Relaxed structures: F-43m CdS(110) on P4/nmm AgLaOS(102)

2 cells of CdS(110) on 1 of AgLaOS(102), with [1-10] along [010]; the film is strained by +3.4% and −2.2% in the plane and −1.1% along its normal. The learned potential PET-MAD placed the film on the substrate, for up to three pairs of terminations. DFT then relaxed up to 6 Å on each side of the interface, with the rest of the substrate held and the rest of the film rigid, and the same atoms of each slab alone.

The strained slab of F-43m CdS(110) alone (22 Cd and 22 S atoms), relaxed in r2SCAN+rVV10:
44
Lattice="4.0521 0 0 0 12.118 0 0 0 34.56" pbc="T T F"
S 4.036 4.207 6.909
S 4.036 10.266 6.909
Cd 2.01 5.414 7.58
Cd 2.01 11.473 7.58
Cd 4.037 2.792 8.972
Cd 4.037 8.851 8.972
S 2.01 1.272 9.151
S 2.01 7.331 9.151
S 4.034 4.279 11.101
S 4.034 10.337 11.101
Cd 2.008 5.804 11.195
Cd 2.008 11.863 11.195
S 2.007 1.291 13.179
Cd 4.034 2.824 13.181
S 2.007 7.351 13.179
Cd 4.034 8.883 13.181
S 4.033 4.321 15.229
Cd 2.008 5.853 15.231
S 4.033 10.38 15.229
Cd 2.008 11.912 15.231
S 2.007 1.291 17.279
Cd 4.034 2.824 17.281
S 2.007 7.351 17.279
Cd 4.034 8.883 17.281
S 4.033 4.321 19.329
Cd 2.008 5.853 19.33
S 4.033 10.38 19.329
Cd 2.008 11.912 19.33
S 2.007 1.291 21.379
Cd 4.034 2.824 21.38
S 2.007 7.351 21.379
Cd 4.034 8.883 21.38
Cd 2.008 5.804 23.363
Cd 2.008 11.864 23.363
S 4.034 4.279 23.46
S 4.034 10.338 23.46
S 2.01 1.272 25.408
S 2.01 7.331 25.408
Cd 4.037 2.792 25.588
Cd 4.037 8.851 25.588
Cd 2.01 5.414 26.979
Cd 2.01 11.473 26.979
S 4.037 4.207 27.651
S 4.037 10.266 27.651
